Relaxed surfaces of Sn3SbIn (R-3m)

Miller indices refer to the conventional cell with roughly a = 4.6 Å, c = 56.6 Å. A slab's termination, or an adsorbate's site, needn't be the most stable one. Unless it was free, the lattice is the bulk crystal's, which may come from another functional.

A (01-15) slab (6 In, 6 Sb and 18 Sn atoms), relaxed in r2SCAN+rVV10 with the first 20 atoms held:
30
Lattice="4.6234 0 0 2.3117 20.0133 0 0 0 24.7406" pbc="T T F"
In 2.312 2.679 10.016
Sn 4.623 6.673 10.012
Sb 2.312 10.699 10.021
Sn 4.623 14.675 10.011
Sn 2.312 18.661 10.006
Sb 4.623 1.303 10.945
Sn 2.312 5.33 10.953
In 4.623 9.324 10.95
Sn 2.312 13.355 10.96
Sn 4.623 17.341 10.955
In 4.623 1.344 13.791
Sn 2.312 5.337 13.787
Sb 4.623 9.364 13.796
Sn 2.312 13.339 13.786
Sn 4.623 17.326 13.78
Sn 4.623 3.995 14.728
In 2.312 7.988 14.725
Sn 4.623 12.02 14.735
Sn 2.312 16.006 14.729
Sb 4.623 19.982 14.72
Sb 2.312 3.292 7.136
Sn 2.312 17.998 7.128
In 2.312 14.191 7.305
Sn 4.623 16.132 7.41
Sn 4.623 4.898 7.759
Sn 4.623 5.77 16.981
Sn 2.312 14.548 17.331
In 4.623 16.49 17.435
Sb 2.312 7.375 17.605
Sn 4.623 12.683 17.613

A (10-11) slab (12 In, 12 Sb and 36 Sn atoms), relaxed in r2SCAN+rVV10:
60
Lattice="9.2468 0 0 -2.3117 18.9151 0 0 0 26.1224" pbc="T T F"
Sn -0.022 18.302 7.263
Sn 0.744 8.819 7.677
Sn 4.609 17.979 8.163
Sb 6.946 13.806 8.389
Sb 2.283 13.863 8.362
Sn 7.138 16.649 8.522
In 0.169 6.175 8.589
Sn 2.063 16.695 8.575
In 4.545 5.892 8.824
Sn 3.401 8.528 8.8
Sb 7.035 4.649 9.249
Sn 2.267 1.501 9.43
Sb 2.249 4.405 9.428
Sn 6.94 1.691 9.569
In 0.014 13.015 9.893
In 4.59 13.236 9.905
Sn 0.135 10.139 10.193
Sn 4.684 10.371 10.473
Sn 0.015 1.273 11.115
Sn 4.571 1.331 11.057
Sn 2.359 17.438 11.31
Sn 6.883 17.378 11.256
Sn 7.05 9.094 11.472
In 6.963 6.212 11.792
In 2.305 6.253 11.844
Sn 2.313 9.191 11.817
Sn -0.009 16.498 12.547
Sn 4.631 16.488 12.639
Sb 0.026 13.7 12.721
Sb 4.613 13.702 12.766
Sb -0.004 5.449 13.338
Sb 4.644 5.558 13.326
Sn 4.561 2.767 13.447
Sn -0.042 2.658 13.532
In 6.959 12.953 14.224
Sn 6.952 10.013 14.25
In 2.306 12.987 14.288
Sn 2.44 10.109 14.595
Sn 2.32 1.779 14.794
Sn 6.815 1.814 14.805
Sn -0.06 17.875 14.98
Sn 4.64 17.931 15.018
Sn 0.069 8.855 15.596
Sn 4.773 9.047 15.872
In 0.005 6.017 16.185
In 4.663 6.154 16.169
Sn 2.289 17.493 16.504
Sb 6.874 14.811 16.64
Sn 6.921 17.72 16.664
Sb 2.401 14.542 16.833
Sn -1.229 10.672 17.288
In -0.093 13.31 17.267
Sn 2.197 2.528 17.522
Sn 7.232 2.534 17.542
In 4.8 13.034 17.476
Sb 2.35 5.374 17.68
Sb 6.946 5.363 17.716
Sn 4.71 1.195 17.93
Sn 5.352 10.386 18.388
Sn 0.085 0.928 18.824

A (01-18) slab (6 In, 6 Sb and 18 Sn atoms), relaxed in r2SCAN+rVV10 with the first 10 atoms held:
30
Lattice="4.6234 0 0 0 21.6795 0 0 0 24.1055" pbc="T T F"
Sn 2.312 9.107 10.655
In 2.312 14.539 10.662
Sb 0 13.023 11.337
Sn 0 18.472 11.354
Sn 2.312 16.987 12.047
Sb 2.312 0.757 12.064
Sn 0 4.673 12.746
In 0 20.92 12.739
Sn 2.312 8.6 13.435
Sn 2.312 3.208 13.451
Sn 0 11.987 7.193
Sb 2.312 13.866 7.779
Sb 0 2.761 8.192
In 0 15.796 8.322
Sn 0 18.816 8.48
Sn 2.312 20.438 8.734
In 2.312 1.59 9.327
Sn 2.312 6.567 9.399
Sn 0 10.618 9.794
Sn 0 5.027 9.875
In 0 12.114 14.034
Sn 0 7.057 14.259
Sn 0 14.945 14.847
Sn 2.312 16.596 14.894
Sb 2.312 10.885 15.13
In 2.312 19.371 15.546
Sb 0 21.002 15.658
Sn 2.312 3.496 16.249
Sn 0 5.491 16.814
Sn 0 1.908 17.297

A (10-17) slab (12 In, 12 Sb and 36 Sn atoms), relaxed in r2SCAN+rVV10 with the first 20 atoms held:
60
Lattice="9.2468 0 0 -2.3117 21.0543 0 0 0 24.5788" pbc="T T F"
In 0 20.048 10.758
In 4.623 20.048 10.758
Sn 2.312 10.664 10.937
Sn 6.935 10.664 10.937
Sn 2.312 3.551 11.48
Sn 6.935 3.551 11.48
Sn 2.312 15.215 11.662
Sn 6.935 15.215 11.662
Sb 2.312 8.14 12.186
Sb 6.935 8.14 12.186
Sb 2.312 19.755 12.392
Sb 6.935 19.755 12.392
Sn 2.312 12.68 12.917
Sn 6.935 12.68 12.917
Sn 0 3.29 13.099
Sn 4.623 3.29 13.099
Sn 2.312 17.231 13.642
Sn 6.935 17.231 13.642
In 0 7.847 13.821
In 4.623 7.847 13.821
Sn -0.007 1.384 7.496
Sn -0.757 13.489 7.784
Sn 5.376 13.483 7.782
In 6.933 19.579 8.072
Sn 3.771 8.625 8.249
In 2.318 19.203 8.233
Sn 0.862 8.627 8.255
Sn 4.628 1.009 8.395
Sb -0.008 6.023 8.443
Sb 4.623 6.019 8.459
Sb -0.095 17.884 8.748
Sb 4.724 17.876 8.759
Sn -0.031 11.131 9.321
Sn 4.654 11.129 9.321
Sn 2.094 1.549 9.485
Sn 7.159 1.533 9.514
Sn -0.016 15.237 9.978
Sn 4.64 15.225 9.978
In 2.3 6.09 10.167
In 6.939 6.128 10.168
In 4.614 0.707 14.426
In 0.02 0.765 14.389
Sn -0.014 12.655 14.601
Sn 4.638 12.667 14.602
Sn 0.218 5.298 15.084
Sn 4.412 5.311 15.07
Sn 0.013 16.653 15.256
Sn 4.61 16.653 15.257
Sb 0.089 10.006 15.825
Sb 4.533 10.013 15.817
Sb 2.302 0.704 16.127
Sb 6.954 0.713 16.097
Sn 6.939 5.799 16.23
In 6.931 8.658 16.331
Sn -0.876 19.145 16.275
Sn 5.491 19.151 16.263
In 2.316 8.318 16.51
Sn -0.774 14.37 16.823
Sn 5.384 14.373 16.834
Sn 2.319 5.452 17.076

A (10-14) slab (12 In, 12 Sb and 36 Sn atoms), relaxed in r2SCAN+rVV10 with the first 20 atoms held:
60
Lattice="9.2468 0 0 0 19.6086 0 0 0 25.1326" pbc="T T F"
Sb 0 5.691 11.032
Sb 4.623 5.691 11.032
Sn 2.312 10.626 11.023
Sn 6.935 10.626 11.023
Sn 0 2.98 11.799
Sn 4.623 2.98 11.799
Sn 2.312 17.718 11.79
Sn 6.935 17.718 11.79
Sn 0 10.073 12.566
Sn 4.623 10.073 12.566
Sb 2.312 15.008 12.557
Sb 6.935 15.008 12.557
Sn 2.312 2.451 13.336
Sn 6.935 2.451 13.336
In 0 7.367 13.332
In 4.623 7.367 13.332
In 0 14.421 14.11
In 4.623 14.421 14.11
Sn 2.312 19.338 14.106
Sn 6.935 19.338 14.106
Sb 7.845 4.601 7.123
Sn 4.676 10.669 7.18
Sb 1.491 4.525 7.273
Sn 7.106 1.825 7.543
Sn 8.617 16.182 7.714
Sn 9.213 10.398 8.179
Sn 6.684 9.092 8.621
Sn 2.555 9.164 8.592
Sb 0.016 13.376 8.614
Sb 4.607 13.496 8.61
Sn 5.782 16.057 8.555
Sn 2.168 2.236 8.684
Sn 4.839 1.436 9.359
In 6.982 6.196 9.355
In 2.28 6.33 9.42
Sn 9.018 1.067 9.537
Sn 9.235 17.873 10.131
Sn 4.623 18.223 10.162
In 2.31 13.334 10.298
In 6.952 13.333 10.292
Sn 0.044 11.709 14.856
Sn 4.708 11.716 14.858
Sb 6.918 6.939 15.009
Sb 2.314 7.138 14.993
Sn 2.287 4.362 15.562
Sn 6.885 4.145 15.676
Sn 0.012 18.845 15.73
Sn 4.603 18.878 15.728
Sn 2.363 11.357 16.51
Sb 0.009 15.981 16.55
Sb 4.58 16.01 16.524
Sn 4.481 2.948 16.631
Sn 0.064 2.957 16.595
Sn 7.043 11.463 16.627
In 5.411 8.937 16.825
In 6.897 14.351 16.845
In 2.308 14.246 16.893
In 2.502 8.531 17.775
Sn 0.755 0.694 18.113
Sn 3.787 0.674 18.12

A (0 1 -1 11) slab (8 In, 8 Sb and 24 Sn atoms), relaxed in r2SCAN+rVV10:
40
Lattice="4.6234 0 0 2.3117 23.9068 0 0 0 26.8049" pbc="T T F"
Sn 4.623 0.859 7.44
Sb 4.623 8.737 7.484
In 2.312 10.265 7.937
Sn 2.312 4.567 8.684
Sn 4.623 23.804 8.774
Sn 2.312 12.896 8.977
Sn 4.623 14.493 9.134
Sb 2.312 18.556 9.327
Sn 4.623 2.968 9.426
In 4.623 17.164 10.2
In 4.623 8.14 10.275
Sb 2.312 6.525 10.756
Sn 4.623 22.155 11.064
Sn 2.312 20.527 11.328
Sn 2.312 11.99 11.729
Sn 4.623 10.362 12.027
Sn 4.623 2.048 12.155
Sn 2.312 0.501 12.784
Sb 4.623 15.883 12.793
In 2.312 14.308 13.334
In 2.312 5.776 13.47
Sb 4.623 4.202 14.011
Sn 2.312 19.584 14.02
Sn 4.623 18.037 14.65
Sn 4.623 9.723 14.778
Sn 2.312 8.095 15.076
Sn 4.623 23.464 15.477
Sn 2.312 21.837 15.741
Sb 2.312 13.56 16.048
In 4.623 11.945 16.53
In 4.623 2.921 16.604
Sn 4.623 17.117 17.379
Sb 2.312 1.529 17.478
Sn 4.623 5.592 17.67
Sn 2.312 7.189 17.828
Sn 2.312 20.188 18.031
Sn 2.312 15.518 18.12
In 2.312 9.82 18.868
Sb 4.623 11.348 19.321
Sn 4.623 19.225 19.365

A (11-26) slab (10 In, 10 Sb and 30 Sn atoms), relaxed in r2SCAN+rVV10 with the first 18 atoms held:
50
Lattice="8.0079 0 0 2.6693 19.4261 0 0 0 25.3455" pbc="T T F"
Sb 5.339 10.014 10.769
Sb 1.335 1.159 10.98
In 6.673 2.118 11.215
Sn 5.339 12.75 11.44
Sn 2.669 13.651 11.661
Sn 6.673 4.849 11.884
Sn 4.004 5.774 12.11
Sn 2.669 16.398 12.334
Sn 8.008 17.3 12.555
In 4.004 8.505 12.78
Sb 1.335 9.464 13.015
Sb 5.339 0.609 13.225
In 2.669 1.568 13.46
Sn 9.343 12.2 13.685
Sn 6.673 13.101 13.906
Sn 2.669 4.299 14.129
Sn 8.008 5.224 14.356
Sn 6.673 15.848 14.579
Sn 6.642 4.744 7.515
Sn 3.593 14.448 7.512
Sn 8.034 18.456 7.722
Sn 4.611 6.67 8.161
Sb 9.143 10.556 8.178
Sn 2.369 16.877 8.371
Sb 5.609 2.004 8.576
In 3.592 9.307 8.671
Sn 9.337 13.316 9.123
Sn 6.402 14.202 9.177
In 3.106 2.779 9.523
Sn 2.499 5.505 9.67
Sn 7.74 6.383 9.776
Sn 6.892 16.937 9.965
Sn 4.18 17.821 10.329
In 8.073 9.169 10.434
Sn 3.937 16.665 14.901
In 7.943 7.95 15.038
Sb 5.322 9.028 15.239
Sb 1.447 0.041 15.503
In 6.792 0.921 15.686
Sn 6.236 3.69 15.849
Sn 2.866 12.793 16.176
Sn 5.688 11.709 16.263
Sn 8.459 16.616 16.621
In 3.462 7.41 16.711
Sn 3.703 4.41 16.841
Sn 8.687 11.163 16.946
In 3.453 1.362 17.117
Sn 2.958 15.467 17.36
Sb 9.003 8.458 17.638
Sb 8.294 19.065 17.959
